Relaxed structures from a DFT study of these cases:
- MoO2Cl2 adsorbed on a full inhibitor layer of 3-hexyne (bound by hexyne → C6H9* + ½ H2; 3.4 per nm²) on bare Co(0001)
- MoO2Cl2 adsorbed on a full inhibitor layer of 3-hexyne (bound by hexyne → C6H9* + ½ H2; 3.4 per nm²), less one molecule per cell, on bare Co(0001)
- the reaction MoO2Cl2 → MoO2Cl* + Cl* at a full inhibitor layer of 3-hexyne (bound by hexyne → C6H9* + ½ H2; 3.4 per nm²), less one molecule per cell, on bare Co(0001)

They can include metastable forms and reference structures, such as a clean host or a free molecule. Learned potentials proposed many of the starting structures, and made any amorphous part.

A slab (C30Cl2Co112H45MoO2, net moment 197.9 μB), relaxed in r2SCAN+rVV10 with the first 56 atoms held:
192
Lattice="13.0347 0 0 -6.5174 11.2884 0 0 0 27.5" pbc="T T F"
Co 3.724 0.537 6
Co 10.242 0.537 6
Co -0.466 1.344 6
Co 6.052 1.344 6
Co 1.862 2.15 6
Co 8.38 2.15 6
Co 4.19 2.957 6
Co 10.707 2.957 6
Co 0 3.763 6
Co 6.517 3.763 6
Co 2.328 4.569 6
Co 8.845 4.569 6
Co -1.862 5.375 6
Co 4.655 5.375 6
Co 0.465 6.182 6
Co 6.983 6.182 6
Co -3.724 6.988 6
Co 2.793 6.988 6
Co -1.397 7.794 6
Co 5.121 7.794 6
Co 0.931 8.601 6
Co 7.448 8.601 6
Co -3.259 9.407 6
Co 3.259 9.407 6
Co -0.931 10.213 6
Co 5.586 10.213 6
Co -5.121 11.02 6
Co 1.397 11.02 6
Co 5.121 0.269 8.001
Co 11.638 0.269 8.001
Co 0.931 1.075 8.001
Co 7.448 1.075 8.001
Co 3.259 1.881 8.001
Co 9.776 1.881 8.001
Co -0.931 2.688 8.001
Co 5.586 2.688 8.001
Co 1.397 3.494 8.001
Co 7.914 3.494 8.001
Co 3.724 4.3 8.001
Co 10.242 4.3 8.001
Co -0.465 5.107 8.001
Co 6.052 5.107 8.001
Co 1.862 5.913 8.001
Co 8.38 5.913 8.001
Co -2.328 6.719 8.001
Co 4.19 6.719 8.001
Co 0 7.526 8.001
Co 6.517 7.526 8.001
Co -4.19 8.332 8.001
Co 2.328 8.332 8.001
Co -1.862 9.138 8.001
Co 4.655 9.138 8.001
Co 0.466 9.945 8.001
Co 6.983 9.945 8.001
Co -3.724 10.751 8.001
Co 2.793 10.751 8.001
Co 3.723 0.552 10.024
Co -0.451 1.345 10.049
Co -1.844 5.375 10.043
Co -3.72 6.988 10.019
Co -1.376 7.805 10.023
Co -3.261 9.417 10.024
Co -0.913 10.22 10.041
Co -5.128 11.03 10.045
Co 10.246 0.545 10.089
Co 6.055 1.359 10.081
Co 1.869 2.154 10.063
Co 8.404 2.15 10.092
Co 10.7 2.938 10.054
Co 4.2 2.968 10.088
Co 0.004 3.795 10.054
Co 6.522 3.756 10.1
Co 2.344 4.566 10.061
Co 8.839 4.568 10.051
Co 4.657 5.349 10.068
Co 0.464 6.199 10.081
Co 6.975 6.183 10.085
Co 2.787 7.004 10.052
Co 5.136 7.795 10.07
Co 0.942 8.638 10.094
Co 7.439 8.584 10.052
Co 3.263 9.41 10.083
Co 5.575 10.206 10.063
Co 1.401 11.031 10.073
Co -0.925 2.69 11.924
Co 10.276 4.293 11.922
Co -2.324 6.737 11.913
Co 4.206 6.722 11.925
Co -4.175 8.341 11.931
Co -1.889 9.126 11.92
Co 7.007 9.933 11.936
Co -3.734 10.741 11.933
Co 5.052 0.232 11.967
Co 11.726 0.262 12.016
Co 0.95 1.068 12.035
Co 3.295 1.843 12.019
Co 1.348 3.479 11.998
Co 1.875 5.893 11.983
Co 8.47 5.934 12.002
Co -0.034 7.601 12.036
Co 2.765 10.717 12.038
Co 7.466 1.146 12.051
Co 9.789 1.907 12.111
Co 5.584 2.646 12.105
Co 7.912 3.571 12.052
Co 3.691 4.317 12.098
Co -0.499 5.117 12.082
Co 6.018 5.08 12.062
Co 6.516 7.557 12.088
Co 2.285 8.267 12.078
Co 4.63 9.178 12.074
Co 0.439 9.98 12.068
C 6.55 0.051 13.437
C 10.275 0.496 13.446
C 1.932 2.151 13.511
C 2.775 3.238 13.488
C 7.544 4.926 13.521
C 0.413 6.231 13.462
C 7.076 6.221 13.451
C 4.241 10.493 13.549
C 5.802 1.214 13.572
C 1.436 7.145 13.555
C 3.29 4.393 14.135
C -0.496 5.366 14.121
C 6.764 7.428 14.121
C 0.29 10.146 14.135
C 9.986 1.673 14.171
H -1.059 2.513 14.308
H -4.224 8.1 14.332
H 2.494 5.084 14.397
H -2.035 6.862 14.378
H -1.763 9.556 14.459
H 1.301 10.044 14.518
H 0.512 0.979 14.633
H 9 1.717 14.632
H -0.076 4.466 14.565
H 5.797 7.456 14.618
H 8.938 3.888 14.723
H 5.343 4 14.722
H 7.609 9.34 14.717
C 1.491 1.446 14.784
C 7.913 4.241 14.823
H -2.557 5.233 14.777
C -1.71 5.917 14.829
H 3.157 7.113 14.77
C 7.823 8.27 14.784
H 4.483 8.813 14.847
H 2.183 0.611 14.945
C 5.14 1.365 14.949
C 11.092 2.356 14.935
H 7.319 3.327 14.9
C 2.125 7.468 14.873
C -0.772 9.427 14.91
C 4.57 9.896 14.911
H 4.504 0.478 15.042
H 4.458 2.206 14.959
H -0.564 8.361 14.962
H 2.22 8.547 14.98
C 4.46 4.527 15.069
H 5.626 10.098 15.111
H 4.726 5.582 15.165
H 10.784 3.325 15.326
H 11.419 1.752 15.791
H 7.903 8.014 15.848
H 0.874 3.239 15.86
H -1.501 6.106 15.89
H -0.835 9.808 15.938
H 2.676 10.339 15.922
C 1.466 2.336 16.022
H 6.905 0.73 16.059
H 4.209 4.164 16.076
C 7.79 5.072 16.093
H 1.459 5.793 16.106
H 8.493 5.906 16.087
C 1.525 6.882 16.148
C 3.752 10.39 16.101
C 6.057 1.411 16.168
H 6.788 5.481 16.224
H 2.474 2.644 16.306
H 0.527 7.27 16.347
H 10.505 0.131 16.362
H 6.448 2.411 16.362
O -3.366 10.412 16.659
H 1.025 1.799 16.863
H 8.018 4.454 16.964
H 2.157 7.146 16.999
H 3.982 9.777 16.974
H 5.496 1.104 17.054
O 6.916 10.577 17.211
Mo -4.58 10.22 17.835
Cl -4.534 8.1 18.685
Cl 2.377 0.297 19.603

A slab (C30Cl2Co112H45MoO2, net moment 197.9 μB), relaxed in r2SCAN+rVV10 with the first 56 atoms held:
192
Lattice="13.0347 0 0 -6.5174 11.2884 0 0 0 27.5" pbc="T T F"
Co 3.724 0.537 6
Co 10.242 0.537 6
Co -0.466 1.344 6
Co 6.052 1.344 6
Co 1.862 2.15 6
Co 8.38 2.15 6
Co 4.19 2.957 6
Co 10.707 2.957 6
Co 0 3.763 6
Co 6.517 3.763 6
Co 2.328 4.569 6
Co 8.845 4.569 6
Co -1.862 5.375 6
Co 4.655 5.375 6
Co 0.465 6.182 6
Co 6.983 6.182 6
Co -3.724 6.988 6
Co 2.793 6.988 6
Co -1.397 7.794 6
Co 5.121 7.794 6
Co 0.931 8.601 6
Co 7.448 8.601 6
Co -3.259 9.407 6
Co 3.259 9.407 6
Co -0.931 10.213 6
Co 5.586 10.213 6
Co -5.121 11.02 6
Co 1.397 11.02 6
Co 5.121 0.269 8.001
Co 11.638 0.269 8.001
Co 0.931 1.075 8.001
Co 7.448 1.075 8.001
Co 3.259 1.881 8.001
Co 9.776 1.881 8.001
Co -0.931 2.688 8.001
Co 5.586 2.688 8.001
Co 1.397 3.494 8.001
Co 7.914 3.494 8.001
Co 3.724 4.3 8.001
Co 10.242 4.3 8.001
Co -0.465 5.107 8.001
Co 6.052 5.107 8.001
Co 1.862 5.913 8.001
Co 8.38 5.913 8.001
Co -2.328 6.719 8.001
Co 4.19 6.719 8.001
Co 0 7.526 8.001
Co 6.517 7.526 8.001
Co -4.19 8.332 8.001
Co 2.328 8.332 8.001
Co -1.862 9.138 8.001
Co 4.655 9.138 8.001
Co 0.466 9.945 8.001
Co 6.983 9.945 8.001
Co -3.724 10.751 8.001
Co 2.793 10.751 8.001
Co 3.724 0.554 10.023
Co 8.843 4.568 10.048
Co -1.843 5.374 10.041
Co -3.719 6.99 10.019
Co -1.376 7.805 10.019
Co -3.263 9.417 10.023
Co -0.914 10.223 10.041
Co -5.129 11.032 10.046
Co 10.247 0.545 10.089
Co -0.448 1.345 10.053
Co 6.056 1.361 10.083
Co 8.405 2.148 10.095
Co 1.871 2.155 10.065
Co 10.7 2.937 10.055
Co 4.202 2.968 10.087
Co 0.006 3.794 10.055
Co 6.523 3.757 10.098
Co 2.344 4.567 10.06
Co 4.66 5.35 10.066
Co 0.464 6.199 10.08
Co 6.977 6.184 10.085
Co 2.788 7.005 10.053
Co 5.138 7.795 10.067
Co 0.941 8.638 10.092
Co 7.438 8.585 10.055
Co 3.261 9.41 10.08
Co 5.575 10.207 10.06
Co 1.399 11.031 10.072
Co -0.924 2.69 11.927
Co 10.278 4.29 11.922
Co -2.325 6.737 11.911
Co 4.205 6.723 11.924
Co -4.175 8.343 11.935
Co -1.892 9.127 11.917
Co 7.004 9.936 11.937
Co -3.734 10.743 11.931
Co 5.049 0.236 11.969
Co 11.726 0.257 12.02
Co 0.952 1.071 12.046
Co 3.296 1.847 12.02
Co 1.35 3.481 12.001
Co 1.875 5.895 11.987
Co 8.474 5.933 11.994
Co -0.039 7.601 12.035
Co 2.761 10.714 12.034
Co 7.466 1.145 12.055
Co 9.791 1.906 12.116
Co 5.586 2.65 12.106
Co 7.912 3.569 12.052
Co 3.694 4.322 12.094
Co -0.499 5.114 12.079
Co 6.022 5.084 12.062
Co 6.514 7.558 12.091
Co 2.281 8.264 12.082
Co 4.627 9.173 12.063
Co 0.432 9.979 12.068
C 6.544 0.046 13.439
C 10.273 0.487 13.446
C 1.943 2.16 13.522
C 2.788 3.247 13.485
C 7.553 4.928 13.519
C 0.401 6.235 13.461
C 7.101 6.227 13.451
C 4.231 10.481 13.537
C 5.809 1.217 13.575
C 1.431 7.141 13.56
C 3.299 4.406 14.128
C -0.505 5.362 14.115
C 6.809 7.441 14.121
C 0.268 10.134 14.132
C 9.983 1.656 14.182
H -4.184 8.162 14.225
H -1.07 2.505 14.327
H 2.5 5.09 14.395
H -2.067 6.834 14.357
H -1.793 9.582 14.48
H 1.278 10.012 14.507
H 8.993 1.699 14.634
H -0.078 4.467 14.562
H 5.857 7.479 14.646
H 0.54 1.005 14.69
H 8.946 3.877 14.713
H 5.357 4.023 14.705
C 1.516 1.484 14.816
C 7.922 4.234 14.816
H -2.56 5.201 14.779
C -1.726 5.9 14.818
H 3.142 7.116 14.793
C 7.891 8.277 14.751
H 4.444 8.778 14.806
H -5.393 9.342 14.755
H 7.325 3.322 14.886
C 2.105 7.459 14.887
H -0.615 8.355 14.949
C -0.798 9.427 14.916
C 4.539 9.859 14.891
H 4.504 0.501 15.046
H 2.216 0.659 14.995
C 5.157 1.377 14.956
H 4.489 2.23 14.974
C 11.087 2.328 14.958
H 2.186 8.538 15.004
C 4.476 4.553 15.052
H 4.743 5.609 15.134
H 5.595 10.051 15.106
H 10.776 3.284 15.375
H 11.425 1.701 15.793
H 8.06 7.973 15.79
H 2.64 10.397 15.842
H 0.851 3.275 15.859
H -1.516 6.108 15.877
C 1.497 2.41 16.027
H -0.827 9.791 15.951
H 6.908 0.694 16.06
H 4.233 4.203 16.066
C 7.799 5.056 16.091
H 1.446 5.771 16.105
H 8.502 5.89 16.091
C 3.705 10.348 16.074
C 6.083 1.401 16.17
H 6.798 5.468 16.224
C 1.498 6.86 16.151
H 2.497 2.782 16.256
H 0.492 7.234 16.338
H 10.532 0.048 16.405
H 6.506 2.39 16.351
H 1.117 1.878 16.897
H 3.837 9.668 16.919
H 8.026 4.433 16.959
H 2.116 7.129 17.011
H 5.522 1.122 17.064
O 6.551 11.037 17.095
Cl -3.423 9.947 17.436
Cl 6.601 7.962 18.2
Mo -5.587 10.091 18.188
O -5.616 10.747 19.741

A slab (C30Cl2Co112H45MoO2, net moment 197.7 μB), relaxed in r2SCAN+rVV10 with the first 56 atoms held:
192
Lattice="13.0347 0 0 -6.5174 11.2884 0 0 0 27.5" pbc="T T F"
Co 3.724 0.537 6
Co 10.242 0.537 6
Co -0.466 1.344 6
Co 6.052 1.344 6
Co 1.862 2.15 6
Co 8.38 2.15 6
Co 4.19 2.957 6
Co 10.707 2.957 6
Co 0 3.763 6
Co 6.517 3.763 6
Co 2.328 4.569 6
Co 8.845 4.569 6
Co -1.862 5.375 6
Co 4.655 5.375 6
Co 0.465 6.182 6
Co 6.983 6.182 6
Co -3.724 6.988 6
Co 2.793 6.988 6
Co -1.397 7.794 6
Co 5.121 7.794 6
Co 0.931 8.601 6
Co 7.448 8.601 6
Co -3.259 9.407 6
Co 3.259 9.407 6
Co -0.931 10.213 6
Co 5.586 10.213 6
Co -5.121 11.02 6
Co 1.397 11.02 6
Co 5.121 0.269 8.001
Co 11.638 0.269 8.001
Co 0.931 1.075 8.001
Co 7.448 1.075 8.001
Co 3.259 1.881 8.001
Co 9.776 1.881 8.001
Co -0.931 2.688 8.001
Co 5.586 2.688 8.001
Co 1.397 3.494 8.001
Co 7.914 3.494 8.001
Co 3.724 4.3 8.001
Co 10.242 4.3 8.001
Co -0.465 5.107 8.001
Co 6.052 5.107 8.001
Co 1.862 5.913 8.001
Co 8.38 5.913 8.001
Co -2.328 6.719 8.001
Co 4.19 6.719 8.001
Co 0 7.526 8.001
Co 6.517 7.526 8.001
Co -4.19 8.332 8.001
Co 2.328 8.332 8.001
Co -1.862 9.138 8.001
Co 4.655 9.138 8.001
Co 0.466 9.945 8.001
Co 6.983 9.945 8.001
Co -3.724 10.751 8.001
Co 2.793 10.751 8.001
Co 3.729 0.563 10.015
Co -0.447 1.353 10.045
Co 1.871 2.156 10.046
Co 10.705 2.946 10.042
Co 2.352 4.572 10.047
Co 4.659 5.355 10.037
Co -3.709 6.951 10.003
Co 2.794 7.016 10.039
Co -3.26 9.408 10.024
Co 10.254 0.549 10.074
Co 6.055 1.347 10.07
Co 8.414 2.15 10.066
Co 4.21 2.976 10.078
Co 6.533 3.737 10.052
Co 0.007 3.804 10.057
Co 8.843 4.583 10.068
Co -1.828 5.378 10.056
Co 0.462 6.2 10.079
Co 6.998 6.203 10.111
Co -1.392 7.8 10.05
Co 5.141 7.801 10.088
Co 0.936 8.627 10.089
Co 7.398 8.62 10.055
Co 3.275 9.408 10.069
Co -0.921 10.201 10.056
Co 5.589 10.21 10.101
Co -5.14 11.018 10.073
Co 1.395 11.025 10.057
Co -4.251 8.247 11.833
Co -0.92 2.708 11.918
Co 10.281 4.291 11.915
Co 4.204 6.718 11.905
Co -3.696 10.779 11.924
Co 5.087 0.252 11.977
Co 11.72 0.288 12.013
Co 0.95 1.106 12.047
Co 7.475 1.158 12.013
Co 3.285 1.88 11.988
Co 1.359 3.495 11.973
Co 7.922 3.547 11.999
Co 5.984 5.029 11.99
Co 1.89 5.904 11.95
Co -2.329 6.738 11.97
Co -1.892 9.148 12.011
Co 2.768 10.727 11.99
Co 9.792 1.921 12.088
Co 5.585 2.63 12.088
Co 3.697 4.32 12.104
Co -0.491 5.129 12.121
Co -0.042 7.593 12.058
Co 2.277 8.275 12.065
Co 4.616 9.194 12.107
Co 0.457 9.975 12.061
Co 7.028 9.959 12.11
Co 8.428 5.879 12.16
Co 6.492 7.525 12.169
C 10.245 0.513 13.408
C 6.724 0.088 13.462
C 1.924 2.188 13.527
C 2.777 3.265 13.482
C 6.59 5.974 13.537
C 0.568 6.133 13.479
C 5.906 1.198 13.575
C 7.382 4.855 13.559
C 1.485 7.154 13.551
O -2.706 10.335 13.568
C 4.179 10.506 13.563
Mo -4.129 9.262 14.007
C 9.925 1.669 14.147
Cl -3.403 6.895 14.104
O -5.667 10.095 14.094
C 3.317 4.387 14.161
C -0.137 5.153 14.205
H 4.957 7.109 14.176
C 6.044 7.066 14.226
C 0.598 10.222 14.153
H 0.392 4.21 14.312
H 1.668 10.144 14.304
H -1.292 2.836 14.397
H 2.547 5.117 14.376
H 8.92 1.694 14.559
H 8.947 3.891 14.573
H 0.545 1.015 14.687
H 7.427 3.083 14.731
H 3.257 7.156 14.689
C 1.492 1.539 14.833
C 7.887 4.073 14.759
C 2.222 7.475 14.844
C 5.222 1.377 14.932
H 4.542 2.217 14.911
H 5.344 4.01 14.851
H -0.395 8.448 14.887
H 4.577 0.497 15.002
H 2.22 0.747 15.036
C 10.996 2.31 14.997
H 2.282 8.553 14.954
H 4.502 8.928 14.976
C 4.473 10.013 14.975
C 4.407 4.432 15.196
C -0.249 9.496 15.156
H 5.5 10.331 15.174
H -2.034 4.996 15.255
H -1.234 9.933 15.264
C -1.055 5.461 15.356
H 4.594 5.467 15.478
H -1.214 6.53 15.479
C 6.581 7.575 15.536
H 11.537 1.557 15.582
H 10.568 3.024 15.701
H 7.632 7.344 15.675
H 6.455 8.643 15.67
H 0.612 3.18 15.983
H 6.996 0.803 16.064
C 1.401 2.432 16.065
H 4.113 3.903 16.111
H 1.728 5.777 16.131
H 0.237 9.517 16.138
H 2.565 10.111 16.075
C 3.59 10.476 16.136
H 10.056 0.27 16.225
C 6.106 1.427 16.177
C 7.756 4.661 16.159
C 1.735 6.868 16.156
H 2.339 2.95 16.261
H -0.611 5.075 16.28
H 8.36 5.56 16.274
Cl -3.543 9.2 16.34
H 6.427 2.439 16.415
H 6.727 4.901 16.426
H 6.046 7.081 16.358
H 0.735 7.205 16.42
H 1.176 1.81 16.934
H 8.124 3.925 16.879
H 5.549 1.049 17.037
H 2.413 7.177 16.956
H 4.015 10.088 17.065

A slab (C30Co112H45, net moment 197.4 μB), relaxed in r2SCAN+rVV10 with the first 56 atoms held:
187
Lattice="13.0347 0 0 -6.5174 11.2884 0 0 0 25" pbc="T T F"
Co 3.724 0.537 6
Co 10.242 0.537 6
Co -0.466 1.344 6
Co 6.052 1.344 6
Co 1.862 2.15 6
Co 8.38 2.15 6
Co 4.19 2.957 6
Co 10.707 2.957 6
Co 0 3.763 6
Co 6.517 3.763 6
Co 2.328 4.569 6
Co 8.845 4.569 6
Co -1.862 5.375 6
Co 4.655 5.375 6
Co 0.465 6.182 6
Co 6.983 6.182 6
Co -3.724 6.988 6
Co 2.793 6.988 6
Co -1.397 7.794 6
Co 5.121 7.794 6
Co 0.931 8.601 6
Co 7.448 8.601 6
Co -3.259 9.407 6
Co 3.259 9.407 6
Co -0.931 10.213 6
Co 5.586 10.213 6
Co -5.121 11.02 6
Co 1.397 11.02 6
Co 5.121 0.269 8.001
Co 11.638 0.269 8.001
Co 0.931 1.075 8.001
Co 7.448 1.075 8.001
Co 3.259 1.881 8.001
Co 9.776 1.881 8.001
Co -0.931 2.688 8.001
Co 5.586 2.688 8.001
Co 1.397 3.494 8.001
Co 7.914 3.494 8.001
Co 3.724 4.3 8.001
Co 10.242 4.3 8.001
Co -0.465 5.107 8.001
Co 6.052 5.107 8.001
Co 1.862 5.913 8.001
Co 8.38 5.913 8.001
Co -2.328 6.719 8.001
Co 4.19 6.719 8.001
Co 0 7.526 8.001
Co 6.517 7.526 8.001
Co -4.19 8.332 8.001
Co 2.328 8.332 8.001
Co -1.862 9.138 8.001
Co 4.655 9.138 8.001
Co 0.466 9.945 8.001
Co 6.983 9.945 8.001
Co -3.724 10.751 8.001
Co 2.793 10.751 8.001
Co 3.724 0.553 10.024
Co -0.45 1.346 10.048
Co -1.84 5.375 10.042
Co -3.718 6.989 10.018
Co 2.789 7.006 10.046
Co -1.374 7.805 10.021
Co -3.261 9.418 10.021
Co -0.913 10.223 10.042
Co -5.128 11.03 10.043
Co 10.245 0.546 10.088
Co 6.056 1.361 10.083
Co 1.871 2.156 10.063
Co 8.403 2.151 10.089
Co 10.7 2.94 10.051
Co 4.203 2.968 10.09
Co 0.006 3.798 10.056
Co 6.522 3.757 10.097
Co 2.345 4.565 10.058
Co 8.842 4.573 10.053
Co 4.659 5.349 10.068
Co 0.463 6.2 10.08
Co 6.976 6.186 10.091
Co 5.139 7.799 10.074
Co 0.94 8.64 10.091
Co 7.437 8.585 10.053
Co 3.266 9.411 10.082
Co 5.575 10.208 10.065
Co 1.401 11.031 10.074
Co -0.924 2.692 11.921
Co 10.28 4.295 11.921
Co -2.325 6.74 11.911
Co 4.205 6.723 11.921
Co -4.174 8.343 11.928
Co -1.891 9.124 11.918
Co 7.008 9.933 11.937
Co -3.734 10.738 11.931
Co 5.05 0.232 11.973
Co 11.726 0.261 12.021
Co 0.951 1.068 12.032
Co 7.468 1.146 12.048
Co 3.294 1.842 12.019
Co 1.347 3.478 12.002
Co 7.912 3.574 12.048
Co 1.877 5.891 11.973
Co 8.475 5.941 12.01
Co -0.035 7.601 12.04
Co 2.76 10.714 12.037
Co 9.79 1.913 12.105
Co 5.587 2.645 12.107
Co 3.692 4.316 12.104
Co -0.498 5.118 12.091
Co 6.016 5.081 12.066
Co 6.516 7.562 12.102
Co 2.285 8.267 12.066
Co 4.628 9.184 12.085
Co 0.436 9.979 12.074
C 6.555 0.051 13.439
C 10.257 0.5 13.434
C 1.932 2.144 13.514
C 2.774 3.233 13.488
C 7.551 4.926 13.521
C 0.431 6.233 13.463
C 7.071 6.218 13.455
C 1.465 7.137 13.54
C 5.807 1.214 13.576
C 4.233 10.501 13.563
C 3.301 4.384 14.136
C -0.469 5.361 14.129
C 6.727 7.413 14.137
C 0.309 10.149 14.139
C 9.981 1.687 14.155
H -1.045 2.46 14.313
H 2.512 5.079 14.402
H -2.004 6.853 14.395
H -4.278 8.081 14.438
H -1.736 9.557 14.502
H 1.321 10.06 14.52
H 0.548 0.937 14.637
H 8.993 1.744 14.611
H -0.038 4.466 14.572
H 5.749 7.409 14.612
H 8.961 3.904 14.718
H 5.357 3.983 14.71
H 3.215 7.11 14.717
H 7.552 9.337 14.713
C 1.515 1.428 14.79
C 7.93 4.242 14.82
H -2.523 5.232 14.817
C 2.185 7.467 14.837
C 7.753 8.27 14.839
H 2.232 0.611 14.938
C 11.094 2.345 14.932
H 7.35 3.321 14.895
C -1.673 5.913 14.852
H 2.283 8.547 14.92
H 4.633 8.895 14.938
C -0.737 9.421 14.934
H 4.529 0.46 15.05
C 5.153 1.355 14.958
H 4.459 2.187 14.975
H -0.537 8.352 14.957
C 4.594 9.983 14.954
C 4.474 4.501 15.071
H 5.622 10.311 15.146
H 4.739 5.555 15.183
H 10.816 3.33 15.302
H 11.388 1.744 15.804
H 0.776 3.138 15.916
H -1.448 6.113 15.909
H 7.772 8.061 15.917
C 1.469 2.303 16.037
H -0.762 9.778 15.973
H 2.696 10.04 16.047
H 6.927 0.725 16.056
H 4.231 4.121 16.075
C 7.8 5.069 16.092
H 1.556 5.812 16.113
H 8.484 5.918 16.074
C 1.608 6.902 16.132
C 3.714 10.426 16.122
H 10.156 0.22 16.199
C 6.084 1.413 16.166
H 6.79 5.454 16.23
H 6.482 2.413 16.336
H 2.452 2.717 16.265
H 0.605 7.279 16.331
H 1.139 1.718 16.898
H 8.053 4.454 16.96
H 2.245 7.193 16.972
H 5.538 1.128 17.069
H 4.137 10.051 17.058

A slab (C30Cl2Co112H45MoO2, net moment 196.7 μB), relaxed in r2SCAN+rVV10 with the first 56 atoms held:
192
Lattice="13.0347 0 0 -6.5174 11.2884 0 0 0 27.5" pbc="T T F"
Co 3.724 0.537 6
Co 10.242 0.537 6
Co -0.466 1.344 6
Co 6.052 1.344 6
Co 1.862 2.15 6
Co 8.38 2.15 6
Co 4.19 2.957 6
Co 10.707 2.957 6
Co 0 3.763 6
Co 6.517 3.763 6
Co 2.328 4.569 6
Co 8.845 4.569 6
Co -1.862 5.375 6
Co 4.655 5.375 6
Co 0.465 6.182 6
Co 6.983 6.182 6
Co -3.724 6.988 6
Co 2.793 6.988 6
Co -1.397 7.794 6
Co 5.121 7.794 6
Co 0.931 8.601 6
Co 7.448 8.601 6
Co -3.259 9.407 6
Co 3.259 9.407 6
Co -0.931 10.213 6
Co 5.586 10.213 6
Co -5.121 11.02 6
Co 1.397 11.02 6
Co 5.121 0.269 8.001
Co 11.638 0.269 8.001
Co 0.931 1.075 8.001
Co 7.448 1.075 8.001
Co 3.259 1.881 8.001
Co 9.776 1.881 8.001
Co -0.931 2.688 8.001
Co 5.586 2.688 8.001
Co 1.397 3.494 8.001
Co 7.914 3.494 8.001
Co 3.724 4.3 8.001
Co 10.242 4.3 8.001
Co -0.465 5.107 8.001
Co 6.052 5.107 8.001
Co 1.862 5.913 8.001
Co 8.38 5.913 8.001
Co -2.328 6.719 8.001
Co 4.19 6.719 8.001
Co 0 7.526 8.001
Co 6.517 7.526 8.001
Co -4.19 8.332 8.001
Co 2.328 8.332 8.001
Co -1.862 9.138 8.001
Co 4.655 9.138 8.001
Co 0.466 9.945 8.001
Co 6.983 9.945 8.001
Co -3.724 10.751 8.001
Co 2.793 10.751 8.001
Co -0.443 1.348 10.047
Co 10.707 2.949 10.047
Co 0.006 3.799 10.048
Co -1.844 5.381 10.042
Co -3.724 6.993 10.03
Co 2.788 7.008 10.048
Co -1.381 7.81 10.028
Co 7.44 8.583 10.05
Co -0.911 10.213 10.044
Co 3.721 0.543 10.055
Co 10.252 0.548 10.078
Co 6.053 1.35 10.066
Co 1.875 2.156 10.064
Co 8.414 2.152 10.065
Co 4.2 2.967 10.086
Co 6.532 3.739 10.071
Co 2.345 4.57 10.058
Co 8.843 4.58 10.051
Co 4.653 5.348 10.051
Co 0.464 6.203 10.073
Co 6.977 6.181 10.076
Co 5.136 7.799 10.073
Co 0.942 8.637 10.092
Co -3.265 9.428 10.052
Co 3.274 9.407 10.082
Co 5.578 10.207 10.064
Co -5.113 11.033 10.069
Co 1.403 11.026 10.073
Co -0.926 2.705 11.92
Co 10.267 4.305 11.92
Co -2.336 6.734 11.921
Co 4.2 6.718 11.914
Co -4.186 8.333 11.947
Co -1.879 9.129 11.936
Co 7 9.926 11.934
Co 5.092 0.237 11.976
Co 11.736 0.27 12.013
Co 0.948 1.085 12.043
Co 7.486 1.164 12.009
Co 3.299 1.856 12.03
Co 1.347 3.493 11.987
Co 7.925 3.569 12.031
Co 5.994 5.036 12.007
Co 1.873 5.899 11.977
Co 8.433 5.939 12.025
Co -0.036 7.606 12.03
Co -3.728 10.743 12.022
Co 2.781 10.722 12.018
Co 9.8 1.918 12.084
Co 5.584 2.635 12.073
Co 3.688 4.324 12.106
Co -0.501 5.128 12.073
Co 6.502 7.539 12.075
Co 2.288 8.269 12.074
Co 4.633 9.187 12.111
Co 0.463 9.98 12.087
C 10.277 0.521 13.419
C 6.85 6.104 13.426
C 6.709 0.084 13.45
C 5.917 1.216 13.541
C 1.899 2.196 13.514
C 2.772 3.261 13.486
C 7.513 4.898 13.505
C 0.409 6.248 13.455
C 1.441 7.15 13.546
C 4.239 10.521 13.574
C 9.983 1.708 14.131
C 3.247 4.424 14.149
C -0.51 5.392 14.11
C 6.332 7.226 14.105
C 0.643 10.282 14.201
H -1.048 2.48 14.313
Cl -3.293 9.803 14.296
H 2.424 5.094 14.368
H -1.986 6.943 14.408
H 5.275 7.158 14.359
H 1.718 10.26 14.35
H -0.101 4.485 14.547
H 0.53 0.967 14.646
H 8.99 1.759 14.572
H 8.92 3.874 14.694
H 3.18 7.147 14.74
C 1.451 1.54 14.803
C 7.886 4.198 14.797
H 5.32 4.26 14.802
H -2.584 5.325 14.753
C -1.706 5.968 14.825
C 5.333 1.519 14.916
H 4.759 2.432 14.889
C 11.079 2.379 14.916
H 7.312 3.272 14.851
C 2.138 7.466 14.859
H -0.574 8.636 14.947
H 7.086 9.08 14.891
H 4.585 0.732 15.049
H 2.216 0.783 15.014
H 8.21 7.723 14.972
H 2.199 8.544 14.974
H 4.706 8.962 14.992
C 4.603 10.045 14.98
C 7.165 8.01 15.067
C 4.348 4.579 15.165
H 5.607 10.437 15.176
H 10.795 3.371 15.265
C -0.165 9.595 15.266
H 4.433 5.629 15.447
H -1 10.214 15.585
H 11.352 1.789 15.801
H 7.236 1.032 15.889
H 0.59 3.24 15.871
H -1.496 6.119 15.89
C 1.322 2.444 16.021
H 9.98 0.235 16.127
C 6.279 1.503 16.125
H 4.125 4.025 16.086
C 7.748 4.987 16.092
H 1.606 5.748 16.101
H 8.422 5.843 16.114
C 1.563 6.839 16.126
H 6.847 7.829 16.099
H 0.458 9.417 16.145
C 3.709 10.464 16.147
H 2.769 9.913 16.181
H 2.279 2.903 16.269
H 6.733 5.351 16.251
H 0.525 7.126 16.286
H 6.478 2.509 16.495
Mo -3.849 10.182 16.645
H 5.823 0.945 16.941
H 1.005 1.848 16.878
H 8.009 4.343 16.935
H 2.14 7.173 16.992
O -5.511 10.408 16.964
H 4.24 10.262 17.08
O 3.672 0.105 17.296
Cl -3.09 8.105 17.339
